Relaxed crystal structures

Cu2Ge3O8 (C2/m), relaxed in r2SCAN+U:
{"group": "C2/m", "cell": {"a": 9.779, "b": 5.633, "c": 4.951, "beta": 101.01}, "sites": [["Cu", "4i", 0.281, 0, 0.9304], ["Ge", "2a", 0, 0, 0], ["Ge", "4h", 0, 0.2615, 0.5], ["O", "4i", 0.0964, 0, 0.3628], ["O", "4i", 0.3951, 0, 0.6077], ["O", "8j", 0.1164, 0.227, 0.8669]]}

CuWO4 (C2/c), relaxed in r2SCAN+U:
{"group": "C2/c", "cell": {"a": 8.516, "b": 6.081, "c": 8.713, "beta": 87.09}, "sites": [["Cu", "4c", 0.25, 0.25, 0], ["W", "4e", 0, -0.0331, 0.25], ["O", "8f", 0.1629, 0.1344, 0.1899], ["O", "8f", 0.9455, 0.7991, 0.094]]}

CuAl2O4 (P42/mcm), relaxed in r2SCAN+U:
{"group": "P4_2/mcm", "cell": {"a": 4.177, "c": 9.352}, "sites": [["Cu", "2a", 0, 0, 0], ["Al", "4e", 0, 0.5, 0.25], ["O", "8o", 0.2399, 0.2399, 0.1466]]}

CuSiO3 (C2/c), relaxed in r2SCAN+U:
{"group": "C2/c", "cell": {"a": 9.327, "b": 4.224, "c": 5.315, "beta": 100.31}, "sites": [["Cu", "4c", 0.25, 0.25, 0], ["Si", "4e", 0, 0.2262, 0.25], ["O", "4a", 0, 0, 0], ["O", "8f", 0.1506, 0.4211, 0.2665]]}

CuV2O6 (C2), relaxed in r2SCAN+U:
{"group": "C2", "cell": {"a": 18.687, "b": 5.308, "c": 5.642, "beta": 92.29}, "sites": [["Cu", "4c", 0.1305, 0.584, 0.8436], ["V", "2a", 0, 0.1537, 0], ["V", "2b", 0, 0.7706, 0.5], ["V", "4c", 0.255, 0.5432, 0.3329], ["O", "4c", 0.0173, -0.0437, 0.2494], ["O", "4c", 0.0717, 0.3282, 0.9668], ["O", "4c", 0.0703, 0.5881, 0.563], ["O", "4c", 0.1949, 0.5567, 0.1121], ["O", "4c", 0.1723, 0.899, 0.7522], ["O", "4c", 0.2219, 0.3569, 0.5689]]}

CuB2O4 (P42/mcm), relaxed in r2SCAN+U:
{"group": "P4_2/mcm", "cell": {"a": 3.525, "c": 9.141}, "sites": [["Cu", "2a", 0, 0, 0], ["B", "4e", 0, 0.5, 0.25], ["O", "8o", 0.2523, 0.2523, 0.1599]]}
